Relaxed structures: Im-3m Nb(110) on R-3c TeO3(11-20)

10 cells of Nb(110) on 2 of TeO3(11-20), with [1-15] along [1-100]; the film is strained by −0.1% and −4.1% in the plane and +3.4% along its normal. The learned potential PET-MAD placed the film on the substrate, for up to three pairs of terminations. DFT then relaxed up to 6 Å on each side of the interface, with the rest of the substrate held and the rest of the film rigid, and the same atoms of each slab alone.

The interface (Nb50O96Te32), relaxed in r2SCAN+rVV10:
178
Lattice="-4.6021 7.096 0 -5.7602 -7.096 0 0 0 46.08" pbc="T T F"
O -7.614 -2.679 6.998
O -2.433 -2.679 6.998
O -3.943 -2.629 7.328
O -3.364 4.467 7.328
O -7.636 1.899 7.95
O -2.455 1.899 7.95
Te -8.041 -3.487 8.735
Te -2.86 -3.487 8.735
Te -7.778 -0.032 8.654
Te -2.597 -0.032 8.654
O -6.321 -4.014 9.431
O -9.472 0.454 9.412
O -4.29 0.454 9.412
O -5.741 3.082 9.431
O -7.861 -1.798 9.589
O -2.68 -1.798 9.589
O -6.789 0.554 10.193
O -1.608 0.554 10.193
O -3.856 -4.123 10.252
O -3.277 2.973 10.252
O -5.295 -1.778 10.37
O -4.716 5.318 10.37
Te -5.47 -3.544 11.114
Te -5.179 -0.007 11.102
Te -4.891 3.552 11.114
Te -4.6 7.089 11.102
O -5.627 -5.329 11.807
O -5.048 1.767 11.807
O -7.116 -3.046 11.959
O -8.715 -0.495 11.956
O -3.534 -0.495 11.956
O -6.537 4.05 11.959
O -4.517 -3.017 12.694
O -6.142 -0.531 12.675
O -0.961 -0.531 12.675
O -3.938 4.079 12.694
O -7.629 1.775 12.845
O -2.448 1.775 12.845
Te -2.88 -3.548 13.573
Te -7.772 0 13.573
Te -2.591 0 13.573
Te -2.301 3.548 13.573
O -7.916 -1.774 14.259
O -2.735 -1.774 14.259
O -6.442 -4.047 14.45
O -9.39 0.499 14.45
O -4.209 0.499 14.45
O -5.863 3.049 14.45
O -3.852 -4.047 15.137
O -6.8 0.499 15.137
O -1.619 0.499 15.137
O -3.273 3.049 15.137
O -5.326 -1.774 15.328
O -4.747 5.322 15.328
Te -5.471 -3.548 16.014
Te -5.181 0 16.014
Te 0 0 16.014
Te -4.892 3.548 16.014
O -5.615 -5.322 16.701
O -5.036 1.774 16.701
O -7.09 -3.049 16.892
O -8.743 -0.499 16.892
O -3.562 -0.499 16.892
O -6.51 4.047 16.892
O -4.499 -3.049 17.578
O -6.153 -0.499 17.578
O -0.972 -0.499 17.578
O -3.92 4.047 17.578
O -7.627 1.774 17.769
O -2.446 1.774 17.769
Te -2.88 -3.548 18.456
Te -7.772 0 18.456
Te -2.591 0 18.456
Te -2.301 3.548 18.456
O -7.916 -1.774 19.142
O -2.735 -1.774 19.142
O -6.442 -4.047 19.333
O -9.39 0.499 19.333
O -4.209 0.499 19.333
O -5.863 3.049 19.333
O -3.852 -4.047 20.02
O -6.8 0.499 20.02
O -1.619 0.499 20.02
O -3.273 3.049 20.02
O -5.326 -1.774 20.211
O -4.747 5.322 20.211
Te -5.471 -3.548 20.897
Te -5.181 0 20.897
Te 0 0 20.897
Te -4.892 3.548 20.897
O -5.589 -5.319 21.602
O -5.021 1.774 21.595
O -7.102 -3.019 21.773
O -8.762 -0.549 21.787
O -3.551 -0.492 21.766
O -6.487 4.067 21.848
O -4.497 -3.035 22.483
O -6.116 -0.51 22.498
O -0.938 -0.473 22.51
O -7.585 1.748 22.516
O -3.977 4.002 22.523
O -2.342 1.782 22.585
Te -7.758 0.069 23.289
Te -2.594 0.057 23.322
Te -2.305 3.538 23.34
Te -2.901 -3.526 23.38
O -7.944 -1.666 24.032
O -2.76 -1.639 24.079
O -4.231 0.72 24.133
O -9.339 0.678 24.247
O -6.35 -3.721 24.311
O -6.849 0.588 24.984
O -1.687 0.619 24.976
O -3.034 3.209 25.004
O -5.223 -1.623 25.618
O -4.71 5.437 25.613
Te -5.782 -6.917 25.775
Te -5.115 0.45 25.789
Te -6.715 -2.756 25.94
O -5.494 2.459 26.219
O -5.937 -4.172 26.941
Te -4.368 3.773 27.084
O -4.917 -2.408 28.48
O -2.364 -1.724 28.513
O -9.622 -0.87 28.52
O -6.596 0.477 28.485
O -4.024 1.282 28.456
O -1.515 1.34 28.528
Nb -5.992 -4.054 28.967
Nb -5.766 -1.004 29.54
Nb -3.049 -0.155 29.482
Nb -5.527 1.96 29.613
Nb -2.831 2.602 29.642
Nb -5.309 4.712 29.566
Nb -3.41 -3.121 29.657
Nb -8.283 -1.813 29.718
Nb -8.153 1.146 29.659
Nb -0.317 0.34 29.751
Nb -4.73 -4.821 31.952
Nb -7.071 -2.796 31.968
Nb -4.448 -1.958 32.023
Nb -1.846 -1.315 32.035
Nb -6.923 0.124 32.023
Nb -4.298 0.815 32.004
Nb -1.629 1.494 32.046
Nb -6.718 2.956 32.015
Nb -4.034 3.622 32.035
Nb -9.5 -0.673 32.081
Nb -5.931 -3.807 34.438
Nb -3.282 -3.097 34.438
Nb -8.348 -1.678 34.438
Nb -5.699 -0.968 34.438
Nb -3.051 -0.259 34.438
Nb -0.402 0.451 34.438
Nb -8.116 1.16 34.438
Nb -5.467 1.87 34.438
Nb -2.819 2.58 34.438
Nb -5.236 4.708 34.438
Nb -4.723 -4.868 36.846
Nb -7.14 -2.74 36.846
Nb -4.492 -2.03 36.846
Nb -1.843 -1.321 36.846
Nb -9.557 -0.611 36.846
Nb -6.909 0.099 36.846
Nb -4.26 0.808 36.846
Nb -1.612 1.518 36.846
Nb -6.677 2.937 36.846
Nb -4.029 3.647 36.846
Nb -5.934 -3.803 39.136
Nb -3.286 -3.093 39.136
Nb -8.351 -1.674 39.136
Nb -5.703 -0.964 39.136
Nb -3.054 -0.255 39.136
Nb -0.406 0.455 39.136
Nb -8.12 1.164 39.136
Nb -5.471 1.874 39.136
Nb -2.823 2.584 39.136
Nb -5.24 4.712 39.136

The strained slab of Im-3m Nb(110) alone (Nb50), relaxed in r2SCAN+rVV10:
50
Lattice="-4.6021 7.096 0 -5.7602 -7.096 0 0 0 22.4" pbc="T T F"
Nb -5.944 -3.711 6.479
Nb -3.296 -3.001 6.479
Nb -8.361 -1.582 6.479
Nb -5.713 -0.873 6.479
Nb -3.064 -0.163 6.479
Nb -0.416 0.547 6.479
Nb -8.13 1.256 6.479
Nb -5.481 1.966 6.479
Nb -2.833 2.675 6.479
Nb -5.249 4.804 6.479
Nb -4.735 -4.776 8.79
Nb -7.152 -2.647 8.79
Nb -4.503 -1.938 8.79
Nb -1.855 -1.228 8.79
Nb -9.569 -0.519 8.79
Nb -6.92 0.191 8.79
Nb -4.272 0.901 8.79
Nb -1.623 1.61 8.79
Nb -6.688 3.029 8.79
Nb -4.04 3.739 8.79
Nb -5.942 -3.712 11.197
Nb -3.294 -3.003 11.197
Nb -8.359 -1.583 11.197
Nb -5.711 -0.874 11.197
Nb -3.062 -0.164 11.197
Nb -0.414 0.545 11.197
Nb -8.128 1.255 11.197
Nb -5.479 1.965 11.197
Nb -2.831 2.674 11.197
Nb -5.247 4.803 11.197
Nb -4.735 -4.774 13.605
Nb -7.152 -2.645 13.605
Nb -4.503 -1.935 13.605
Nb -1.855 -1.226 13.605
Nb -9.569 -0.516 13.605
Nb -6.92 0.193 13.605
Nb -4.272 0.903 13.605
Nb -1.623 1.612 13.605
Nb -6.689 3.032 13.605
Nb -4.04 3.741 13.605
Nb -5.946 -3.708 15.895
Nb -3.298 -2.999 15.895
Nb -8.363 -1.579 15.895
Nb -5.715 -0.87 15.895
Nb -3.066 -0.16 15.895
Nb -0.418 0.549 15.895
Nb -8.131 1.259 15.895
Nb -5.483 1.969 15.895
Nb -2.834 2.678 15.895
Nb -5.251 4.807 15.895

The interface (Nb50O96Te32), relaxed in r2SCAN+rVV10:
178
Lattice="-4.6021 7.096 0 -5.7602 -7.096 0 0 0 44.8" pbc="T T F"
O -3.741 -2.839 6.811
O -6.891 -0.716 6.824
O -1.71 -0.716 6.824
O -3.162 4.257 6.811
O -7.629 1.771 7.547
O -2.448 1.771 7.547
Te -2.952 -3.507 8.269
Te -7.701 -0.045 8.27
Te -2.52 -0.045 8.27
Te -2.373 3.589 8.269
O -6.386 -3.993 8.973
O -9.447 0.445 8.974
O -4.266 0.445 8.974
O -5.807 3.103 8.973
O -7.922 -1.776 9.157
O -2.741 -1.776 9.157
O -3.89 -4.126 9.812
O -6.762 0.578 9.811
O -1.581 0.578 9.811
O -3.311 2.97 9.812
O -5.331 -1.775 9.931
O -4.752 5.321 9.931
Te -5.499 -3.54 10.667
Te -10.336 -0.011 10.666
Te -5.155 -0.011 10.666
Te -4.92 3.556 10.667
O -5.617 -5.322 11.369
O -5.038 1.774 11.369
O -7.135 -3.043 11.52
O -8.7 -0.503 11.521
O -3.519 -0.503 11.521
O -6.556 4.053 11.52
O -4.521 -3.021 12.245
O -6.13 -0.524 12.248
O -0.948 -0.524 12.248
O -3.942 4.075 12.245
O -7.626 1.774 12.412
O -2.445 1.774 12.412
Te -2.88 -3.548 13.137
Te -7.772 0 13.137
Te -2.591 0 13.137
Te -2.301 3.548 13.137
O -7.916 -1.774 13.824
O -2.735 -1.774 13.824
O -6.442 -4.047 14.015
O -9.39 0.499 14.015
O -4.209 0.499 14.015
O -5.863 3.049 14.015
O -3.852 -4.047 14.701
O -6.8 0.499 14.701
O -1.619 0.499 14.701
O -3.273 3.049 14.701
O -5.326 -1.774 14.892
O -4.747 5.322 14.892
Te -5.471 -3.548 15.579
Te -5.181 0 15.579
Te 0 0 15.579
Te -4.892 3.548 15.579
O -5.615 -5.322 16.265
O -5.036 1.774 16.265
O -7.09 -3.049 16.456
O -8.743 -0.499 16.456
O -3.562 -0.499 16.456
O -6.51 4.047 16.456
O -4.499 -3.049 17.143
O -6.153 -0.499 17.143
O -0.972 -0.499 17.143
O -3.92 4.047 17.143
O -7.627 1.774 17.334
O -2.446 1.774 17.334
Te -2.88 -3.548 18.02
Te -7.772 0 18.02
Te -2.591 0 18.02
Te -2.301 3.548 18.02
O -7.916 -1.774 18.707
O -2.735 -1.774 18.707
O -6.442 -4.047 18.898
O -9.39 0.499 18.898
O -4.209 0.499 18.898
O -5.863 3.049 18.898
O -3.852 -4.047 19.584
O -6.8 0.499 19.584
O -1.619 0.499 19.584
O -3.273 3.049 19.584
O -5.326 -1.774 19.775
O -4.747 5.322 19.775
Te -5.471 -3.548 20.462
Te -5.181 0 20.462
Te 0 0 20.462
Te -4.892 3.548 20.462
O -5.612 -5.329 21.164
O -5.036 1.775 21.167
O -3.555 -0.518 21.333
O -6.516 4.08 21.309
O -7.083 -3.04 21.394
O -8.753 -0.535 21.36
O -4.489 -3.071 22.064
O -6.138 -0.475 22.069
O -0.942 -0.495 22.071
O -3.947 4.033 22.068
O -7.67 1.767 22.222
O -2.396 1.772 22.235
Te -7.789 0.003 22.91
Te -2.589 -0.006 22.887
Te -7.421 3.547 22.898
Te -2.332 3.545 22.955
O -2.748 -1.757 23.624
O -7.901 -1.763 23.663
O -4.195 0.642 23.724
O -6.423 -4.101 23.82
O -5.878 3.014 23.816
O -9.396 0.502 23.881
O -5.313 -1.619 24.517
O -3.76 -3.978 24.567
O -1.715 0.41 24.598
O -6.926 0.529 24.585
O -4.737 5.159 24.609
O -3.136 3.095 24.667
Te -5.407 -3.328 25.205
Te -5.184 0.292 25.292
Te -4.668 6.852 25.329
Te -4.891 3.321 25.606
O -4.801 -5.723 27.41
O -7.005 -3.71 27.425
O -3.694 -2.027 27.396
O -6.834 -0.947 27.373
O -3.42 0.792 27.406
O -6.63 1.901 27.413
Nb -7.822 0.539 28.445
Nb -2.385 2.137 28.406
Nb -7.391 3.527 28.363
Nb -5.276 -1.438 28.549
Nb -2.536 -0.687 28.538
Nb -4.811 4.204 28.515
Nb -7.987 -2.232 28.57
Nb -5.047 1.356 28.557
Nb -5.427 -4.295 28.691
Nb -4.616 6.992 28.66
Nb -9.147 -1.135 30.945
Nb -6.474 -0.383 30.948
Nb -1.18 1.016 30.945
Nb -6.223 2.438 30.949
Nb -3.62 3.122 30.931
Nb -6.013 5.26 30.942
Nb -6.716 -3.234 30.982
Nb -4.049 -2.531 30.973
Nb -3.816 0.288 30.956
Nb -8.858 1.719 30.962
Nb -5.49 -4.309 33.373
Nb -7.907 -2.18 33.373
Nb -5.259 -1.47 33.373
Nb -2.61 -0.761 33.373
Nb -10.324 -0.051 33.373
Nb -7.675 0.659 33.373
Nb -5.027 1.368 33.373
Nb -2.378 2.078 33.373
Nb -7.444 3.497 33.373
Nb -4.795 4.207 33.373
Nb -6.7 -3.241 35.78
Nb -4.051 -2.532 35.78
Nb -9.117 -1.113 35.78
Nb -6.468 -0.403 35.78
Nb -3.82 0.307 35.78
Nb -1.171 1.016 35.78
Nb -8.885 1.726 35.78
Nb -6.237 2.435 35.78
Nb -3.588 3.145 35.78
Nb -6.005 5.274 35.78
Nb -5.494 -4.305 38.07
Nb -7.911 -2.176 38.07
Nb -5.262 -1.466 38.07
Nb -2.614 -0.757 38.07
Nb -10.328 -0.047 38.07
Nb -7.679 0.663 38.07
Nb -5.031 1.372 38.07
Nb -2.382 2.082 38.07
Nb -7.448 3.501 38.07
Nb -4.799 4.211 38.07
